Relaxed structures: P4/mbm Hf3Si2(110) on Fd-3m LaMg2(110)

3 cells of Hf3Si2(110) on 2 of LaMg2(110), with [001] along [1-1-2]; the film is strained by +2.4% and −1.9% in the plane and +0.1% along its normal. The learned potential PET-MAD placed the film on the substrate, for up to three pairs of terminations. DFT then relaxed up to 6 Å on each side of the interface, with the rest of the substrate held and the rest of the film rigid, and the same atoms of each slab alone.

The interface (54 Hf, 16 La, 32 Mg and 36 Si atoms), relaxed in r2SCAN+rVV10:
138
Lattice="6.1934 8.7588 0 -6.1934 8.7588 0 0 0 40.32" pbc="T T F"
Mg -0.003 3.425 7.301
Mg -3.094 7.51 7.297
Mg 3.099 7.51 7.297
Mg -0.003 12.184 7.301
Mg -4.651 9.845 8.746
Mg 1.542 9.845 8.746
La 3.087 4.386 8.78
La 0.006 6.554 8.779
Mg -1.553 9.851 8.751
Mg 4.64 9.851 8.751
La 3.087 13.145 8.78
La 0.006 15.313 8.779
Mg 0 3.299 10.296
Mg -3.097 7.641 10.293
Mg 3.097 7.641 10.293
Mg 0 12.057 10.296
Mg -1.548 5.475 11.827
Mg 1.55 5.472 11.827
La -0.006 8.752 11.808
La 6.188 8.752 11.808
La -3.095 10.955 11.803
La 3.098 10.955 11.803
Mg -1.548 14.234 11.827
Mg 1.55 14.23 11.827
Mg 0.002 3.292 13.35
Mg -3.152 7.711 13.423
Mg 3.096 7.662 13.353
Mg 0.056 12.003 13.423
La -0.139 6.652 14.678
La -2.955 13.067 14.679
Mg 4.65 9.863 14.821
Mg -4.646 9.856 14.901
Mg 1.556 9.866 14.901
La -3.116 4.47 14.974
Mg -1.544 9.862 15.036
La 0.024 15.243 14.985
Mg -0.176 3.256 16.372
Mg 3.29 7.726 16.377
Mg -2.921 7.819 16.841
Mg -0.16 11.915 16.845
Mg 1.557 5.493 17.037
Mg 1.566 14.25 17.895
La 0.438 8.359 17.972
La -6.183 8.747 17.965
La 3.106 11 17.96
La -3.517 11.387 17.968
Mg -1.274 5.363 18.286
Mg -1.802 14.384 18.286
Si -0.383 2.697 19.388
Si 3.495 8.299 19.39
Si 1.561 5.505 19.558
Hf -1.54 9.88 20.025
Hf -3.465 7.107 20.062
Hf 0.382 12.655 20.062
Hf -2.628 4.029 20.721
Hf -0.455 15.729 20.721
Hf -0.488 7.027 20.819
Hf -4.615 9.886 20.779
Hf 1.536 9.878 20.778
Hf -2.596 12.733 20.82
Hf 4.653 9.879 21.432
Hf 0.524 4.033 21.571
Hf 2.587 6.971 21.575
Si 1.556 14.26 21.935
Si -2.538 8.47 22.061
Si -0.542 11.291 22.061
Si 0.491 1.844 23.212
Si -1.553 3.292 23.196
Si 2.581 4.783 23.242
Hf -2.181 5.943 23.205
Si 0.531 6.219 23.243
Si 4.666 7.711 23.197
Hf -5.023 7.957 23.212
Si 2.621 9.16 23.213
Hf 1.941 11.805 23.213
Hf -0.901 13.819 23.205
Hf -0.089 8.861 23.277
Hf -2.992 10.901 23.278
Si 1.556 14.261 24.437
Si -2.573 8.411 24.475
Si -0.508 11.351 24.476
Hf 0.519 4.033 24.941
Hf 2.593 6.971 24.942
Hf 4.653 9.881 24.939
Hf -2.573 4.04 25.704
Hf -0.508 6.96 25.704
Hf -4.637 9.884 25.703
Hf 1.556 9.879 25.704
Hf -2.572 12.803 25.703
Hf -0.508 15.723 25.703
Hf -3.606 6.961 26.468
Hf -1.541 9.881 26.468
Hf 0.523 12.8 26.468
Si -0.507 2.581 26.955
Si 1.557 5.501 26.955
Si 3.622 8.42 26.955
Hf 1.955 3.024 28.176
Hf -0.907 5.058 28.175
Hf 4.02 5.944 28.176
Si -1.555 7.708 28.175
Hf 1.158 7.977 28.175
Hf 6.084 8.863 28.176
Si -3.592 9.136 28.178
Si 0.509 10.627 28.175
Hf 3.222 10.897 28.175
Si -1.527 12.056 28.178
Si 2.574 13.547 28.175
Si 0.537 14.976 28.178
Si -0.508 2.582 29.401
Si 1.557 5.502 29.401
Si 3.621 8.422 29.401
Hf -3.605 6.96 29.899
Hf -1.541 9.88 29.899
Hf 0.524 12.8 29.899
Hf -2.582 4.048 30.624
Hf -0.518 6.968 30.624
Hf -4.631 9.874 30.627
Hf 1.547 9.887 30.624
Hf -2.567 12.794 30.627
Hf -0.502 15.713 30.627
Hf 0.52 4.043 31.45
Hf 2.584 6.963 31.45
Hf 4.649 9.883 31.45
Si -2.573 8.419 31.992
Si -0.509 11.339 31.992
Si 1.556 14.259 31.992
Hf -2.113 5.905 32.964
Hf -5.1 8.019 32.965
Hf -0.048 8.824 32.964
Hf -3.036 10.938 32.965
Hf 2.016 11.744 32.964
Hf -0.971 13.858 32.965
Si 0.512 1.858 33.1
Si -1.535 3.306 33.104
Si 2.577 4.777 33.1
Si 0.529 6.225 33.104
Si 4.641 7.697 33.1
Si 2.594 9.145 33.104

The strained slab of P4/mbm Hf3Si2(110) alone (54 Hf and 36 Si atoms), relaxed in r2SCAN+rVV10:
90
Lattice="6.1934 8.7588 0 -6.1934 8.7588 0 0 0 26.88" pbc="T T F"
Si -0.507 2.591 6.646
Si 1.557 5.51 6.646
Si 3.622 8.43 6.646
Hf -3.605 6.97 7.125
Hf -1.54 9.89 7.125
Hf 0.524 12.809 7.125
Hf -2.568 4.05 7.82
Hf -0.504 6.97 7.82
Hf -4.64 9.889 7.819
Hf 1.561 9.889 7.82
Hf -2.576 12.808 7.819
Hf -0.511 15.728 7.819
Hf 0.525 4.05 8.658
Hf 2.589 6.97 8.658
Hf 4.654 9.889 8.658
Si -2.572 8.429 9.069
Si -0.507 11.349 9.069
Si 1.557 14.268 9.069
Si 0.533 1.852 10.312
Si -1.548 3.328 10.313
Si 2.598 4.772 10.312
Hf -2.179 5.96 10.297
Si 0.517 6.247 10.313
Si 4.662 7.691 10.312
Hf -5.029 7.979 10.297
Hf -0.115 8.88 10.297
Si 2.581 9.167 10.313
Hf -2.965 10.898 10.297
Hf 1.95 11.8 10.297
Hf -0.9 13.818 10.297
Si -2.572 8.429 11.537
Si -0.507 11.349 11.537
Si 1.557 14.268 11.537
Hf 0.525 4.05 12.025
Hf 2.59 6.969 12.025
Hf 4.654 9.889 12.025
Hf -2.572 4.048 12.786
Hf -0.507 6.968 12.786
Hf -4.636 9.892 12.785
Hf 1.557 9.887 12.786
Hf -2.571 12.811 12.785
Hf -0.507 15.731 12.785
Hf -3.605 6.969 13.551
Hf -1.54 9.889 13.551
Hf 0.524 12.808 13.551
Si -0.506 2.589 14.038
Si 1.558 5.509 14.038
Si 3.623 8.428 14.038
Hf 1.956 3.032 15.259
Hf -0.906 5.066 15.258
Hf 4.021 5.952 15.259
Si -1.554 7.716 15.258
Hf 1.159 7.985 15.258
Hf 6.085 8.871 15.259
Si -3.591 9.145 15.261
Si 0.51 10.635 15.258
Hf 3.223 10.905 15.258
Si -1.527 12.064 15.261
Si 2.575 13.555 15.258
Si 0.538 14.984 15.261
Si -0.507 2.59 16.483
Si 1.558 5.51 16.483
Si 3.622 8.43 16.483
Hf -3.604 6.968 16.982
Hf -1.54 9.888 16.982
Hf 0.525 12.808 16.982
Hf -2.581 4.056 17.707
Hf -0.517 6.976 17.707
Hf -4.63 9.882 17.71
Hf 1.548 9.895 17.707
Hf -2.566 12.802 17.71
Hf -0.501 15.721 17.71
Hf 0.521 4.051 18.533
Hf 2.585 6.971 18.533
Hf 4.65 9.89 18.533
Si -2.572 8.428 19.075
Si -0.508 11.347 19.075
Si 1.556 14.267 19.075
Hf -2.112 5.913 20.046
Hf -5.099 8.027 20.047
Hf -0.047 8.832 20.046
Hf -3.035 10.946 20.047
Hf 2.017 11.752 20.046
Hf -0.971 13.866 20.047
Si 0.513 1.866 20.182
Si -1.534 3.314 20.187
Si 2.578 4.785 20.182
Si 0.53 6.233 20.187
Si 4.642 7.705 20.182
Si 2.595 9.153 20.187

The interface (54 Hf, 16 La, 32 Mg and 36 Si atoms), relaxed in r2SCAN+rVV10:
138
Lattice="6.1934 8.7588 0 -6.1934 8.7588 0 0 0 40.32" pbc="T T F"
Mg -0.002 3.549 7.036
Mg -0.003 12.308 7.036
La -3.102 4.404 8.498
La 3.091 4.404 8.498
Mg -4.658 9.957 8.475
Mg -1.55 9.96 8.477
Mg 1.536 9.957 8.475
Mg 4.644 9.96 8.477
La 0.004 6.64 8.586
La 0.004 15.399 8.586
Mg -3.096 7.663 9.872
Mg 3.097 7.663 9.872
Mg -0.001 3.361 10.006
Mg -0.001 12.12 10.006
La -0.003 8.706 11.408
La -0.003 17.465 11.408
Mg -1.555 5.498 11.519
Mg 1.558 5.491 11.519
La -3.101 10.977 11.498
La 3.092 10.977 11.498
Mg -1.555 14.257 11.519
Mg 1.558 14.25 11.519
Mg 0 3.285 13.023
Mg -3.097 7.664 13.023
Mg 3.097 7.664 13.023
Mg 0 12.043 13.023
Mg -4.7 9.844 14.436
La -0.055 15.386 14.367
Mg -1.601 9.883 14.585
La -3.019 13.054 14.563
Mg 4.66 9.812 14.674
Mg 1.544 9.87 14.721
La -0.084 6.536 14.752
La -3.034 4.442 14.875
Mg 0.059 3.411 15.949
Mg -3.26 7.606 15.932
Mg 0.095 12.267 15.912
Mg 2.932 7.509 16.044
La -0.315 15.585 17.621
Mg 2.128 5.008 17.751
La -0.635 9.217 17.817
La -4.512 10.011 17.828
La 3.867 10.375 18.104
Mg -1.818 12.266 18.069
Mg -0.579 4.734 18.589
Mg -3.174 6.634 18.708
Mg 1.052 12.497 18.675
Mg 1.945 7.568 18.901
Si -2.834 4.171 19.832
Si 1.367 10.06 19.832
Si -0.735 7.123 19.856
Hf -3.89 11.626 20.324
Hf -1.866 14.474 20.3
Hf -5.91 8.588 20.408
Hf -0.749 2.712 21.008
Hf -2.786 8.703 20.956
Hf -0.805 11.474 20.979
Hf 1.258 14.432 21.034
Hf 1.276 5.628 21.064
Hf 3.489 8.683 21.091
Hf -1.812 5.682 21.816
Hf 0.31 8.595 21.814
Hf 2.335 11.521 21.835
Si -4.863 10.092 22.286
Si -2.813 12.998 22.288
Si -0.773 15.87 22.301
Si -1.797 3.502 23.495
Hf 0.904 3.779 23.5
Si 0.267 6.418 23.507
Hf 2.965 6.699 23.504
Hf -4.482 7.597 23.469
Si -1.782 7.877 23.476
Si 2.342 9.342 23.516
Hf 5.054 9.616 23.515
Hf -2.412 10.519 23.488
Si 0.281 10.784 23.495
Hf -0.362 13.418 23.491
Si 2.331 13.713 23.503
Si -4.874 10.061 24.73
Si -2.822 12.984 24.731
Si -0.75 15.896 24.734
Hf -1.794 5.689 25.215
Hf 0.275 8.605 25.216
Hf 2.339 11.525 25.221
Hf -0.754 2.767 25.975
Hf 1.31 5.687 25.975
Hf -2.819 8.602 25.976
Hf 3.375 8.607 25.975
Hf -0.755 11.521 25.976
Hf 1.31 14.441 25.976
Hf -5.917 8.603 26.741
Hf -3.852 11.523 26.741
Hf -1.788 14.443 26.741
Si -2.818 4.223 27.228
Si -0.753 7.143 27.228
Si 1.311 10.063 27.228
Hf -0.355 4.666 28.449
Hf -3.218 6.7 28.447
Hf 1.709 7.586 28.449
Si -3.866 9.35 28.448
Hf -1.153 9.619 28.447
Hf 3.774 10.506 28.449
Si -1.801 12.27 28.448
Hf 0.911 12.539 28.447
Si 0.263 15.189 28.448
Si 0.291 2.02 28.451
Si 2.355 4.94 28.451
Si 4.42 7.859 28.451
Si -2.819 4.225 29.673
Si -0.754 7.144 29.673
Si 1.31 10.064 29.673
Hf -5.916 8.603 30.171
Hf -3.852 11.522 30.171
Hf -1.787 14.442 30.171
Hf -0.748 2.758 30.9
Hf 1.316 5.677 30.9
Hf -2.828 8.61 30.897
Hf 3.381 8.597 30.9
Hf -0.764 11.53 30.897
Hf 1.301 14.449 30.897
Hf -1.791 5.686 31.723
Hf 0.273 8.605 31.723
Hf 2.338 11.525 31.723
Si -4.884 10.062 32.265
Si -2.82 12.982 32.265
Si -0.755 15.901 32.265
Hf 0.847 3.822 33.237
Hf 2.911 6.741 33.237
Hf -4.423 7.547 33.236
Hf 4.976 9.661 33.237
Hf -2.359 10.467 33.236
Hf -0.294 13.386 33.236
Si -1.798 3.5 33.372
Si 0.266 6.42 33.372
Si -1.782 7.867 33.377
Si 2.33 9.339 33.372
Si 0.283 10.787 33.377
Si 2.347 13.707 33.377

The interface (54 Hf, 16 La, 32 Mg and 36 Si atoms), relaxed in r2SCAN+rVV10:
138
Lattice="6.1934 8.7588 0 -6.1934 8.7588 0 0 0 38.4" pbc="T T F"
Mg -1.554 5.47 6.71
Mg 1.547 5.476 6.713
Mg -1.554 14.229 6.71
Mg 1.547 14.235 6.713
La -0.005 8.668 6.82
La -3.093 11.028 6.816
La 3.1 11.028 6.816
La -0.005 17.427 6.82
Mg 0.001 3.209 8.038
Mg -3.096 7.732 8.043
Mg 3.098 7.732 8.043
Mg 0.001 11.968 8.038
La -0.003 6.649 9.554
La -3.101 13.058 9.559
La 3.093 13.058 9.559
La -0.003 15.408 9.554
Mg -4.644 9.856 9.676
Mg -1.545 9.851 9.677
Mg 1.549 9.856 9.676
Mg 4.648 9.851 9.677
Mg 0 3.285 11.145
Mg -3.097 7.664 11.145
Mg 3.097 7.664 11.145
Mg 0 12.043 11.145
Mg -1.55 14.234 12.352
Mg 1.467 5.556 12.552
Mg 1.618 14.158 12.557
La -0.102 0.157 12.683
Mg -1.554 5.477 12.717
La -2.998 10.796 12.685
La 3.162 10.78 12.849
La -0.077 8.938 12.855
Mg 0.091 3.332 14.2
Mg -3.203 7.625 14.2
Mg 2.856 7.641 14.275
Mg 0.227 12.072 14.287
La -2.86 12.922 15.065
La -0.256 15.56 15.065
Mg -4.65 9.863 15.538
La -2.817 4.274 15.915
La -0.297 6.685 15.912
Mg 1.553 9.853 16.127
Mg -1.686 9.998 16.73
Mg 4.795 9.725 16.753
Mg 0.799 3.649 17.18
Mg 3.107 6.695 17.179
Mg -3.926 7.327 17.18
Mg -0.046 13.042 17.182
Si -2.66 12.699 18.116
Si -0.484 15.81 18.114
Si -4.671 9.873 18.202
Hf 0.552 8.411 18.732
Hf 2.493 11.339 18.733
Hf -1.573 5.498 18.807
Hf -0.643 2.49 19.482
Hf 1.514 5.518 19.453
Hf -2.505 8.508 19.48
Hf 3.629 8.516 19.473
Hf -0.589 11.233 19.474
Hf 1.529 14.235 19.455
Hf -1.575 14.256 20.165
Hf -5.67 8.401 20.266
Hf -3.676 11.353 20.266
Si -2.629 4.011 20.709
Si -0.521 6.985 20.71
Si 1.521 9.876 20.715
Si 0.491 1.835 21.93
Hf -0.151 4.485 21.902
Si 2.563 4.779 21.908
Hf -3 6.511 21.902
Hf 1.927 7.416 21.92
Si 4.633 7.664 21.909
Si -3.642 9.161 21.93
Hf -0.937 9.44 21.945
Hf 3.979 10.313 21.944
Si -1.59 12.09 21.909
Hf 1.116 12.338 21.92
Si 0.48 14.975 21.908
Si -2.61 4.043 23.153
Si -0.541 6.951 23.154
Si 1.521 9.877 23.165
Hf -5.702 8.409 23.639
Hf -3.642 11.346 23.639
Hf -1.575 14.256 23.637
Hf -0.543 2.576 24.398
Hf 1.521 5.496 24.398
Hf -2.607 8.42 24.397
Hf 3.586 8.415 24.398
Hf -0.543 11.34 24.397
Hf 1.522 14.259 24.397
Hf -1.576 5.497 25.163
Hf 0.488 8.417 25.163
Hf 2.553 11.336 25.163
Si -4.671 9.876 25.65
Si -2.607 12.796 25.65
Si -0.542 15.715 25.65
Si -1.59 3.324 26.87
Hf 1.123 3.594 26.869
Si 0.474 6.244 26.87
Hf 3.187 6.513 26.869
Hf -4.273 7.399 26.871
Si -1.563 7.673 26.873
Si 2.539 9.164 26.87
Hf 5.252 9.433 26.869
Hf -2.208 10.319 26.871
Si 0.502 10.592 26.873
Hf -0.144 13.239 26.871
Si 2.567 13.512 26.873
Si -4.672 9.877 28.095
Si -2.607 12.797 28.095
Si -0.543 15.717 28.095
Hf -1.576 5.497 28.593
Hf 0.489 8.416 28.593
Hf 2.553 11.336 28.593
Hf -0.552 2.584 29.319
Hf 1.512 5.504 29.319
Hf -2.602 8.41 29.322
Hf 3.576 8.424 29.319
Hf -0.537 11.33 29.322
Hf 1.527 14.25 29.322
Hf -5.709 8.419 30.145
Hf -3.644 11.338 30.145
Hf -1.58 14.258 30.145
Si -2.608 4.036 30.687
Si -0.544 6.956 30.687
Si 1.521 9.875 30.687
Hf -0.083 4.441 31.658
Hf -3.071 6.555 31.659
Hf 1.981 7.361 31.658
Hf -1.006 9.475 31.659
Hf 4.046 10.28 31.658
Hf 1.058 12.394 31.659
Si 0.494 1.842 31.799
Si 2.559 4.761 31.799
Si 4.623 7.681 31.799
Si -3.652 9.153 31.794
Si -1.587 12.072 31.794
Si 0.477 14.992 31.794
